Relaxed structures from a DFT study of the Si adatom on Si-terminated MnP-type NiSi(101)

They can include metastable forms and reference structures, such as a clean host or a free molecule. Learned potentials proposed many of the starting structures, and made any amorphous part.

A slab (Ni40Si41), relaxed in r2SCAN with the first 32 atoms held:
81
Lattice="6.6881 -7.5596 0 6.6881 7.5596 0 0 0 23" pbc="T T F"
Ni 5.852 -5.679 6.5
Ni 2.508 1.881 6.5
Ni 5.852 1.881 6.5
Ni 9.196 1.881 6.5
Ni 4.18 -1.952 6.558
Ni 7.524 -1.952 6.558
Ni 10.868 -1.952 6.558
Ni 7.524 5.608 6.558
Si 2.508 -0.373 6.713
Si 5.852 -0.373 6.713
Si 9.196 -0.373 6.713
Si 12.54 -0.373 6.713
Si 5.852 -3.469 7.341
Si 9.196 -3.469 7.341
Si 5.852 4.091 7.341
Si 9.196 4.091 7.341
Si 7.524 -5.388 8.06
Si 4.18 2.171 8.06
Si 7.524 2.171 8.06
Si 10.868 2.171 8.06
Si 0.836 -0.925 8.687
Si 4.18 -0.925 8.687
Si 7.524 -0.925 8.687
Si 10.868 -0.925 8.687
Ni 2.508 0.655 8.843
Ni 5.852 0.655 8.843
Ni 9.196 0.655 8.843
Ni 12.54 0.655 8.843
Ni 4.18 -3.178 8.901
Ni 7.524 -3.178 8.901
Ni 4.18 4.381 8.901
Ni 7.524 4.381 8.901
Ni 7.524 -5.435 10.338
Ni 2.491 -1.569 10.289
Ni 5.84 -1.59 10.263
Ni 9.208 -1.59 10.263
Ni 4.189 2.118 10.309
Ni 7.524 2.129 10.306
Ni 10.859 2.117 10.309
Ni 5.869 5.991 10.289
Si 5.859 -3.856 10.455
Si 9.189 -3.855 10.455
Si 5.851 3.736 10.466
Si 9.198 3.735 10.466
Si 2.513 0.635 11.135
Si 5.867 0.605 11.099
Si 9.181 0.605 11.1
Si 12.537 0.635 11.136
Si 4.166 -1.275 11.839
Si 7.523 -1.294 11.806
Si 10.883 -1.275 11.838
Si 7.525 6.297 11.875
Si 4.14 -4.434 12.371
Si 4.22 3.128 12.37
Si 7.524 3.141 12.359
Si 7.525 -4.395 12.523
Ni 5.832 -2.813 12.53
Ni 9.215 -2.81 12.531
Ni 2.516 -2.809 12.64
Ni 5.846 4.751 12.639
Ni 0.839 0.937 12.723
Ni 4.237 0.896 12.688
Ni 7.523 0.903 12.679
Ni 10.81 0.894 12.688
Ni 5.725 -5.022 13.902
Ni 2.638 2.541 13.905
Ni 7.512 -1.274 14.047
Ni 5.927 2.544 13.964
Ni 9.121 2.537 13.962
Ni 4.31 -1.302 14.071
Ni 10.751 -1.301 14.069
Ni 7.525 6.341 14.073
Si 2.575 0.224 14.222
Si 12.478 0.226 14.22
Si 5.886 0.323 14.327
Si 9.158 0.309 14.32
Si 7.528 4.159 14.633
Si 3.821 -3.439 14.7
Si 4.534 4.122 14.7
Si 6.173 -2.958 14.805
Si 8.875 -2.944 14.804

A slab (Ni40Si41), relaxed in r2SCAN with the first 32 atoms held:
81
Lattice="6.6881 -7.5596 0 6.6881 7.5596 0 0 0 23" pbc="T T F"
Ni 5.852 -5.679 6.5
Ni 2.508 1.881 6.5
Ni 5.852 1.881 6.5
Ni 9.196 1.881 6.5
Ni 4.18 -1.952 6.558
Ni 7.524 -1.952 6.558
Ni 10.868 -1.952 6.558
Ni 7.524 5.608 6.558
Si 2.508 -0.373 6.713
Si 5.852 -0.373 6.713
Si 9.196 -0.373 6.713
Si 12.54 -0.373 6.713
Si 5.852 -3.469 7.341
Si 9.196 -3.469 7.341
Si 5.852 4.091 7.341
Si 9.196 4.091 7.341
Si 7.524 -5.388 8.06
Si 4.18 2.171 8.06
Si 7.524 2.171 8.06
Si 10.868 2.171 8.06
Si 0.836 -0.925 8.687
Si 4.18 -0.925 8.687
Si 7.524 -0.925 8.687
Si 10.868 -0.925 8.687
Ni 2.508 0.655 8.843
Ni 5.852 0.655 8.843
Ni 9.196 0.655 8.843
Ni 12.54 0.655 8.843
Ni 4.18 -3.178 8.901
Ni 7.524 -3.178 8.901
Ni 4.18 4.381 8.901
Ni 7.524 4.381 8.901
Ni 7.524 -5.447 10.323
Ni 2.513 -1.574 10.289
Ni 5.867 -1.589 10.277
Ni 9.181 -1.589 10.277
Ni 4.186 2.124 10.308
Ni 7.524 2.13 10.308
Ni 10.863 2.124 10.308
Ni 5.847 5.986 10.289
Si 5.852 -3.835 10.468
Si 9.197 -3.835 10.468
Si 5.852 3.736 10.465
Si 9.196 3.736 10.465
Si 2.529 0.616 11.125
Si 5.867 0.606 11.106
Si 9.181 0.606 11.106
Si 12.52 0.616 11.125
Si 4.21 -1.292 11.845
Si 10.838 -1.292 11.845
Si 7.524 -1.293 11.871
Si 7.524 6.274 11.851
Si 4.158 -4.428 12.364
Si 7.524 -4.429 12.363
Si 4.202 3.132 12.364
Si 7.524 3.146 12.366
Ni 2.514 -2.806 12.628
Ni 5.846 4.754 12.628
Ni 5.858 -2.845 12.652
Ni 9.19 -2.845 12.652
Ni 0.836 0.914 12.676
Ni 4.224 0.916 12.67
Ni 7.524 0.927 12.671
Ni 10.825 0.916 12.67
Ni 5.873 2.576 13.949
Ni 9.175 2.576 13.949
Ni 5.793 -5.015 13.961
Ni 4.266 -1.247 14.049
Ni 10.781 -1.246 14.049
Ni 2.567 2.545 13.961
Ni 7.524 -1.235 14.077
Ni 7.525 6.346 14.055
Si 2.592 0.212 14.221
Si 12.456 0.211 14.221
Si 5.888 0.312 14.291
Si 9.16 0.312 14.291
Si 4.098 -3.412 14.603
Si 7.524 -3.421 14.597
Si 4.262 4.148 14.603
Si 7.524 4.154 14.611
Si 7.524 -5.97 15.223

A slab (Ni40Si41), relaxed in r2SCAN with the first 32 atoms held:
81
Lattice="6.6881 -7.5596 0 6.6881 7.5596 0 0 0 23" pbc="T T F"
Ni 5.852 -5.679 6.5
Ni 2.508 1.881 6.5
Ni 5.852 1.881 6.5
Ni 9.196 1.881 6.5
Ni 4.18 -1.952 6.558
Ni 7.524 -1.952 6.558
Ni 10.868 -1.952 6.558
Ni 7.524 5.608 6.558
Si 2.508 -0.373 6.713
Si 5.852 -0.373 6.713
Si 9.196 -0.373 6.713
Si 12.54 -0.373 6.713
Si 5.852 -3.469 7.341
Si 9.196 -3.469 7.341
Si 5.852 4.091 7.341
Si 9.196 4.091 7.341
Si 7.524 -5.388 8.06
Si 4.18 2.171 8.06
Si 7.524 2.171 8.06
Si 10.868 2.171 8.06
Si 0.836 -0.925 8.687
Si 4.18 -0.925 8.687
Si 7.524 -0.925 8.687
Si 10.868 -0.925 8.687
Ni 2.508 0.655 8.843
Ni 5.852 0.655 8.843
Ni 9.196 0.655 8.843
Ni 12.54 0.655 8.843
Ni 4.18 -3.178 8.901
Ni 7.524 -3.178 8.901
Ni 4.18 4.381 8.901
Ni 7.524 4.381 8.901
Ni 2.51 -1.565 10.28
Ni 5.857 -1.588 10.27
Ni 9.171 -1.602 10.268
Ni 4.194 2.133 10.311
Ni 7.523 2.131 10.304
Ni 10.863 2.113 10.295
Ni 5.867 5.99 10.288
Ni 7.511 -5.418 10.355
Si 9.194 3.736 10.45
Si 9.178 -3.853 10.48
Si 5.859 -3.832 10.493
Si 5.862 3.743 10.465
Si 2.525 0.646 11.126
Si 5.878 0.606 11.106
Si 9.165 0.584 11.092
Si 12.525 0.628 11.124
Si 10.852 -1.309 11.824
Si 4.194 -1.25 11.828
Si 7.496 -1.335 11.879
Si 7.545 6.294 11.851
Si 4.124 -4.459 12.327
Si 7.554 3.146 12.366
Si 4.232 3.153 12.364
Si 7.454 -4.359 12.592
Ni 2.532 -2.8 12.609
Ni 9.189 -2.836 12.578
Ni 5.872 4.767 12.643
Ni 5.737 -2.84 12.661
Ni 0.837 0.938 12.662
Ni 4.239 0.927 12.672
Ni 7.538 0.926 12.668
Ni 10.793 0.865 12.651
Ni 5.626 -5.136 13.94
Ni 5.935 2.537 13.947
Ni 4.185 -1.23 14.041
Ni 2.658 2.573 13.953
Ni 9.228 2.613 13.967
Ni 10.669 -1.294 14.053
Ni 7.708 -1.205 14.078
Ni 7.617 6.365 14.055
Si 12.452 0.1 14.191
Si 5.92 0.219 14.252
Si 2.595 0.306 14.282
Si 9.194 0.419 14.364
Si 4.185 -3.39 14.561
Si 7.585 4.168 14.618
Si 4.517 4.131 14.673
Si 8.86 -2.928 14.931
Si 7.475 -5.79 15.05

A slab (Ni40Si41), relaxed in r2SCAN with the first 32 atoms held:
81
Lattice="6.6881 -7.5596 0 6.6881 7.5596 0 0 0 23" pbc="T T F"
Ni 5.852 -5.679 6.5
Ni 2.508 1.881 6.5
Ni 5.852 1.881 6.5
Ni 9.196 1.881 6.5
Ni 4.18 -1.952 6.558
Ni 7.524 -1.952 6.558
Ni 10.868 -1.952 6.558
Ni 7.524 5.608 6.558
Si 2.508 -0.373 6.713
Si 5.852 -0.373 6.713
Si 9.196 -0.373 6.713
Si 12.54 -0.373 6.713
Si 5.852 -3.469 7.341
Si 9.196 -3.469 7.341
Si 5.852 4.091 7.341
Si 9.196 4.091 7.341
Si 7.524 -5.388 8.06
Si 4.18 2.171 8.06
Si 7.524 2.171 8.06
Si 10.868 2.171 8.06
Si 0.836 -0.925 8.687
Si 4.18 -0.925 8.687
Si 7.524 -0.925 8.687
Si 10.868 -0.925 8.687
Ni 2.508 0.655 8.843
Ni 5.852 0.655 8.843
Ni 9.196 0.655 8.843
Ni 12.54 0.655 8.843
Ni 4.18 -3.178 8.901
Ni 7.524 -3.178 8.901
Ni 4.18 4.381 8.901
Ni 7.524 4.381 8.901
Ni 7.533 -5.438 10.304
Ni 2.508 -1.589 10.283
Ni 5.85 -1.583 10.277
Ni 9.196 -1.575 10.306
Ni 4.171 2.122 10.304
Ni 7.528 2.123 10.313
Ni 10.864 2.123 10.313
Ni 5.854 5.976 10.277
Si 5.851 -3.838 10.467
Si 9.196 -3.822 10.468
Si 5.853 3.722 10.467
Si 9.196 3.727 10.471
Si 2.508 0.602 11.104
Si 5.839 0.618 11.117
Si 9.196 0.619 11.13
Si 12.553 0.618 11.117
Si 7.505 -1.277 11.849
Si 10.888 -1.277 11.849
Si 4.184 -1.293 11.853
Si 7.52 6.267 11.854
Si 4.183 -4.427 12.374
Si 7.54 -4.437 12.353
Si 4.165 3.123 12.353
Si 7.522 3.132 12.374
Ni 2.508 -2.819 12.639
Ni 5.865 -2.833 12.614
Ni 5.839 4.726 12.614
Ni 9.196 -2.796 12.702
Ni 0.858 0.911 12.665
Ni 4.158 0.911 12.665
Ni 7.506 0.913 12.687
Ni 10.886 0.913 12.687
Ni 2.508 2.529 13.931
Ni 9.196 2.559 13.949
Ni 5.844 -4.976 13.952
Ni 5.861 2.583 13.952
Ni 7.378 -1.265 14.062
Ni 11.015 -1.265 14.062
Ni 4.266 -1.248 14.052
Ni 7.438 6.312 14.052
Si 9.196 0.278 14.201
Si 2.508 0.187 14.259
Si 5.808 0.363 14.298
Si 12.585 0.364 14.298
Si 7.469 -3.498 14.607
Si 4.147 -3.426 14.622
Si 4.236 4.062 14.607
Si 7.557 4.133 14.622
Si 9.196 -1.888 15.323

A slab (Ni40Si41), relaxed in r2SCAN with the first 32 atoms held:
81
Lattice="6.6881 -7.5596 0 6.6881 7.5596 0 0 0 23" pbc="T T F"
Ni 5.852 -5.679 6.5
Ni 2.508 1.881 6.5
Ni 5.852 1.881 6.5
Ni 9.196 1.881 6.5
Ni 4.18 -1.952 6.558
Ni 7.524 -1.952 6.558
Ni 10.868 -1.952 6.558
Ni 7.524 5.608 6.558
Si 2.508 -0.373 6.713
Si 5.852 -0.373 6.713
Si 9.196 -0.373 6.713
Si 12.54 -0.373 6.713
Si 5.852 -3.469 7.341
Si 9.196 -3.469 7.341
Si 5.852 4.091 7.341
Si 9.196 4.091 7.341
Si 7.524 -5.388 8.06
Si 4.18 2.171 8.06
Si 7.524 2.171 8.06
Si 10.868 2.171 8.06
Si 0.836 -0.925 8.687
Si 4.18 -0.925 8.687
Si 7.524 -0.925 8.687
Si 10.868 -0.925 8.687
Ni 2.508 0.655 8.843
Ni 5.852 0.655 8.843
Ni 9.196 0.655 8.843
Ni 12.54 0.655 8.843
Ni 4.18 -3.178 8.901
Ni 7.524 -3.178 8.901
Ni 4.18 4.381 8.901
Ni 7.524 4.381 8.901
Ni 7.529 -5.421 10.324
Ni 2.478 -1.573 10.27
Ni 5.836 -1.58 10.27
Ni 9.222 -1.591 10.268
Ni 4.205 2.12 10.316
Ni 7.519 2.111 10.309
Ni 10.844 2.104 10.297
Ni 5.867 5.983 10.286
Si 5.839 -3.852 10.434
Si 9.21 -3.842 10.477
Si 5.874 3.734 10.472
Si 9.171 3.727 10.464
Si 2.501 0.642 11.125
Si 5.892 0.599 11.142
Si 9.174 0.597 11.125
Si 12.542 0.627 11.112
Si 7.531 -1.354 11.804
Si 4.126 -1.259 11.824
Si 10.896 -1.282 11.851
Si 7.526 6.303 11.861
Si 4.115 -4.441 12.328
Si 7.497 -4.366 12.406
Si 4.238 3.134 12.36
Si 7.527 3.056 12.401
Ni 5.735 -2.836 12.507
Ni 9.224 -2.811 12.632
Ni 9.162 4.733 12.618
Ni 7.501 -6.598 12.682
Ni 4.205 0.912 12.665
Ni 10.867 0.916 12.665
Ni 5.893 4.735 12.661
Ni 7.556 0.8 12.794
Ni 5.782 -4.94 13.956
Ni 4.028 -1.216 14.032
Ni 5.866 2.474 13.972
Ni 2.656 2.58 13.957
Ni 9.21 2.667 14.011
Ni 10.751 -1.237 14.069
Ni 7.602 6.351 14.058
Si 8.119 -1.345 14.172
Si 5.841 0.071 14.266
Si 12.533 0.242 14.273
Si 2.489 0.379 14.286
Si 9.462 0.569 14.529
Si 4.112 -3.347 14.563
Si 4.326 4.14 14.616
Si 7.466 4.156 14.618
Si 7.644 -3.933 14.89
Ni 6.186 -2.242 14.883

A slab (Ni40Si41), relaxed in r2SCAN with the first 32 atoms held:
81
Lattice="6.6881 -7.5596 0 6.6881 7.5596 0 0 0 23" pbc="T T F"
Ni 5.852 -5.679 6.5
Ni 2.508 1.881 6.5
Ni 5.852 1.881 6.5
Ni 9.196 1.881 6.5
Ni 4.18 -1.952 6.558
Ni 7.524 -1.952 6.558
Ni 10.868 -1.952 6.558
Ni 7.524 5.608 6.558
Si 2.508 -0.373 6.713
Si 5.852 -0.373 6.713
Si 9.196 -0.373 6.713
Si 12.54 -0.373 6.713
Si 5.852 -3.469 7.341
Si 9.196 -3.469 7.341
Si 5.852 4.091 7.341
Si 9.196 4.091 7.341
Si 7.524 -5.388 8.06
Si 4.18 2.171 8.06
Si 7.524 2.171 8.06
Si 10.868 2.171 8.06
Si 0.836 -0.925 8.687
Si 4.18 -0.925 8.687
Si 7.524 -0.925 8.687
Si 10.868 -0.925 8.687
Ni 2.508 0.655 8.843
Ni 5.852 0.655 8.843
Ni 9.196 0.655 8.843
Ni 12.54 0.655 8.843
Ni 4.18 -3.178 8.901
Ni 7.524 -3.178 8.901
Ni 4.18 4.381 8.901
Ni 7.524 4.381 8.901
Ni 9.189 -1.618 10.241
Ni 7.493 -5.428 10.35
Ni 5.847 -1.573 10.277
Ni 2.525 -1.547 10.295
Ni 4.187 2.134 10.34
Ni 7.543 2.143 10.302
Ni 10.863 2.132 10.302
Ni 5.848 5.987 10.276
Si 5.849 3.72 10.445
Si 9.178 -3.872 10.464
Si 5.862 -3.82 10.497
Si 9.202 3.76 10.456
Si 5.915 0.629 11.111
Si 9.184 0.563 11.053
Si 12.481 0.617 11.139
Si 2.497 0.669 11.157
Si 10.832 -1.327 11.845
Si 7.529 6.301 11.825
Si 7.527 -1.32 11.853
Si 4.203 -1.235 11.852
Si 4.128 -4.427 12.341
Si 7.59 3.159 12.371
Ni 9.152 -2.856 12.541
Si 4.21 3.198 12.482
Ni 5.897 4.746 12.536
Si 7.442 -4.402 12.559
Ni 5.789 -2.811 12.649
Ni 7.63 0.943 12.647
Ni 7.444 -6.656 12.717
Ni 2.528 -2.762 12.662
Ni 4.267 0.945 12.651
Ni 10.723 0.886 12.667
Ni 5.654 -5.11 13.865
Ni 2.539 2.471 13.902
Ni 5.973 2.6 13.977
Ni 9.278 2.648 14.019
Ni 7.41 6.256 14.045
Ni 10.545 -1.294 14.087
Ni 7.858 -1.248 14.071
Ni 4.284 -1.149 14.071
Si 2.439 0.152 14.157
Si 6.101 0.191 14.195
Si 12.371 0.159 14.166
Si 9.18 0.483 14.483
Si 4.301 -3.341 14.556
Si 7.755 4.14 14.706
Si 9.128 -3.018 14.82
Si 5.477 4.857 14.813
Si 4.247 1.411 15.115

A slab (Ni40Si41), relaxed in r2SCAN with the first 32 atoms held:
81
Lattice="6.6881 -7.5596 0 6.6881 7.5596 0 0 0 23" pbc="T T F"
Ni 5.852 -5.679 6.5
Ni 2.508 1.881 6.5
Ni 5.852 1.881 6.5
Ni 9.196 1.881 6.5
Ni 4.18 -1.952 6.558
Ni 7.524 -1.952 6.558
Ni 10.868 -1.952 6.558
Ni 7.524 5.608 6.558
Si 2.508 -0.373 6.713
Si 5.852 -0.373 6.713
Si 9.196 -0.373 6.713
Si 12.54 -0.373 6.713
Si 5.852 -3.469 7.341
Si 9.196 -3.469 7.341
Si 5.852 4.091 7.341
Si 9.196 4.091 7.341
Si 7.524 -5.388 8.06
Si 4.18 2.171 8.06
Si 7.524 2.171 8.06
Si 10.868 2.171 8.06
Si 0.836 -0.925 8.687
Si 4.18 -0.925 8.687
Si 7.524 -0.925 8.687
Si 10.868 -0.925 8.687
Ni 2.508 0.655 8.843
Ni 5.852 0.655 8.843
Ni 9.196 0.655 8.843
Ni 12.54 0.655 8.843
Ni 4.18 -3.178 8.901
Ni 7.524 -3.178 8.901
Ni 4.18 4.381 8.901
Ni 7.524 4.381 8.901
Ni 7.538 -5.426 10.311
Ni 2.513 -1.588 10.27
Ni 5.827 -1.602 10.268
Ni 9.211 -1.569 10.288
Ni 4.179 2.131 10.304
Ni 7.519 2.113 10.295
Ni 5.854 5.995 10.28
Ni 10.855 2.142 10.355
Si 5.85 3.736 10.45
Si 5.833 -3.853 10.48
Si 9.206 -3.817 10.466
Si 9.203 3.728 10.494
Si 2.534 0.607 11.105
Si 5.821 0.585 11.093
Si 9.181 0.629 11.124
Si 12.557 0.646 11.126
Si 7.508 -1.309 11.824
Si 7.538 6.31 11.828
Si 4.152 -1.334 11.879
Si 10.889 -1.266 11.851
Si 7.469 3.101 12.327
Si 7.575 -4.406 12.364
Si 4.21 3.146 12.366
Si 4.11 -4.359 12.591
Ni 5.845 -2.835 12.578
Ni 9.216 -2.792 12.643
Ni 5.876 4.759 12.609
Ni 0.895 0.927 12.672
Ni 4.194 0.926 12.668
Ni 7.45 0.866 12.651
Ni 10.87 0.939 12.662
Ni 9.081 4.72 12.662
Ni 8.971 2.424 13.94
Ni 2.591 2.537 13.947
Ni 6.002 -4.986 13.953
Ni 5.884 2.613 13.967
Ni 7.529 6.33 14.041
Ni 7.326 -1.293 14.053
Ni 4.363 -1.205 14.078
Ni 10.962 -1.195 14.055
Si 9.108 0.1 14.191
Si 2.576 0.22 14.252
Si 12.628 0.307 14.282
Si 5.85 0.419 14.363
Si 4.241 4.169 14.618
Si 7.53 4.169 14.56
Si 7.86 -3.429 14.673
Si 5.516 -2.927 14.932
Si 10.82 1.769 15.052

A slab (Ni40Si41), relaxed in r2SCAN with the first 32 atoms held:
81
Lattice="6.6881 -7.5596 0 6.6881 7.5596 0 0 0 23" pbc="T T F"
Ni 5.852 -5.679 6.5
Ni 2.508 1.881 6.5
Ni 5.852 1.881 6.5
Ni 9.196 1.881 6.5
Ni 4.18 -1.952 6.558
Ni 7.524 -1.952 6.558
Ni 10.868 -1.952 6.558
Ni 7.524 5.608 6.558
Si 2.508 -0.373 6.713
Si 5.852 -0.373 6.713
Si 9.196 -0.373 6.713
Si 12.54 -0.373 6.713
Si 5.852 -3.469 7.341
Si 9.196 -3.469 7.341
Si 5.852 4.091 7.341
Si 9.196 4.091 7.341
Si 7.524 -5.388 8.06
Si 4.18 2.171 8.06
Si 7.524 2.171 8.06
Si 10.868 2.171 8.06
Si 0.836 -0.925 8.687
Si 4.18 -0.925 8.687
Si 7.524 -0.925 8.687
Si 10.868 -0.925 8.687
Ni 2.508 0.655 8.843
Ni 5.852 0.655 8.843
Ni 9.196 0.655 8.843
Ni 12.54 0.655 8.843
Ni 4.18 -3.178 8.901
Ni 7.524 -3.178 8.901
Ni 4.18 4.381 8.901
Ni 7.524 4.381 8.901
Ni 2.51 -1.565 10.279
Ni 5.857 -1.588 10.27
Ni 9.171 -1.602 10.268
Ni 4.194 2.133 10.311
Ni 7.523 2.131 10.304
Ni 10.864 2.113 10.295
Ni 5.867 5.99 10.288
Ni 7.511 -5.417 10.356
Si 9.194 3.735 10.45
Si 9.177 -3.853 10.48
Si 5.859 -3.832 10.494
Si 5.862 3.743 10.465
Si 2.525 0.646 11.126
Si 5.878 0.606 11.105
Si 9.165 0.585 11.093
Si 12.525 0.628 11.124
Si 10.852 -1.309 11.824
Si 4.194 -1.25 11.828
Si 7.496 -1.335 11.878
Si 7.545 6.294 11.851
Si 4.125 -4.459 12.327
Si 7.553 3.146 12.366
Si 4.232 3.153 12.363
Si 7.453 -4.359 12.592
Ni 2.531 -2.801 12.609
Ni 9.189 -2.836 12.577
Ni 5.873 4.767 12.643
Ni 5.737 -2.84 12.663
Ni 0.837 0.939 12.663
Ni 4.239 0.927 12.672
Ni 7.537 0.926 12.668
Ni 10.794 0.866 12.652
Ni 5.625 -5.136 13.941
Ni 5.935 2.536 13.946
Ni 4.182 -1.23 14.04
Ni 2.659 2.573 13.952
Ni 9.227 2.613 13.967
Ni 10.669 -1.294 14.053
Ni 7.708 -1.206 14.077
Ni 7.618 6.364 14.055
Si 12.453 0.1 14.191
Si 5.92 0.217 14.25
Si 2.594 0.308 14.283
Si 9.194 0.419 14.363
Si 4.184 -3.39 14.561
Si 7.584 4.168 14.618
Si 4.517 4.13 14.672
Si 8.86 -2.929 14.931
Si 7.475 -5.785 15.05

A slab (Ni40Si41), relaxed in r2SCAN with the first 32 atoms held:
81
Lattice="6.6881 -7.5596 0 6.6881 7.5596 0 0 0 23" pbc="T T F"
Ni 5.852 -5.679 6.5
Ni 2.508 1.881 6.5
Ni 5.852 1.881 6.5
Ni 9.196 1.881 6.5
Ni 4.18 -1.952 6.558
Ni 7.524 -1.952 6.558
Ni 10.868 -1.952 6.558
Ni 7.524 5.608 6.558
Si 2.508 -0.373 6.713
Si 5.852 -0.373 6.713
Si 9.196 -0.373 6.713
Si 12.54 -0.373 6.713
Si 5.852 -3.469 7.341
Si 9.196 -3.469 7.341
Si 5.852 4.091 7.341
Si 9.196 4.091 7.341
Si 7.524 -5.388 8.06
Si 4.18 2.171 8.06
Si 7.524 2.171 8.06
Si 10.868 2.171 8.06
Si 0.836 -0.925 8.687
Si 4.18 -0.925 8.687
Si 7.524 -0.925 8.687
Si 10.868 -0.925 8.687
Ni 2.508 0.655 8.843
Ni 5.852 0.655 8.843
Ni 9.196 0.655 8.843
Ni 12.54 0.655 8.843
Ni 4.18 -3.178 8.901
Ni 7.524 -3.178 8.901
Ni 4.18 4.381 8.901
Ni 7.524 4.381 8.901
Ni 5.852 -1.598 10.243
Ni 7.532 -5.444 10.332
Ni 2.496 -1.577 10.276
Ni 9.207 -1.577 10.276
Ni 4.188 2.134 10.308
Ni 7.517 2.133 10.308
Ni 10.859 2.115 10.332
Ni 5.853 6.002 10.293
Si 5.852 -3.87 10.449
Si 9.182 -3.843 10.453
Si 5.853 3.749 10.47
Si 9.21 3.716 10.454
Si 2.538 0.623 11.121
Si 5.852 0.599 11.075
Si 9.165 0.622 11.121
Si 12.54 0.649 11.157
Si 4.196 -1.279 11.816
Si 7.506 -1.281 11.817
Si 10.871 -1.273 11.856
Si 7.523 6.288 11.857
Si 4.201 3.157 12.363
Si 7.505 3.155 12.363
Si 4.156 -4.424 12.488
Si 7.547 -4.421 12.488
Ni 2.524 -2.801 12.55
Ni 5.85 -2.832 12.499
Ni 9.181 -2.8 12.548
Ni 0.903 0.893 12.714
Ni 4.253 0.921 12.678
Ni 7.451 0.919 12.679
Ni 10.802 0.89 12.714
Ni 5.854 4.77 12.661
Ni 5.851 -5.138 13.84
Ni 2.621 2.57 13.932
Ni 9.084 2.562 13.931
Ni 5.854 2.594 14.001
Ni 4.394 -1.292 14.059
Ni 7.301 -1.294 14.061
Ni 10.723 -1.283 14.072
Ni 7.674 6.28 14.072
Si 12.542 0.118 14.169
Si 2.638 0.27 14.24
Si 9.065 0.26 14.238
Si 5.849 0.409 14.408
Si 4.354 4.136 14.692
Si 7.357 4.137 14.69
Si 5.849 -3.062 14.77
Si 3.009 -2.917 14.819
Si 8.711 -2.897 14.819
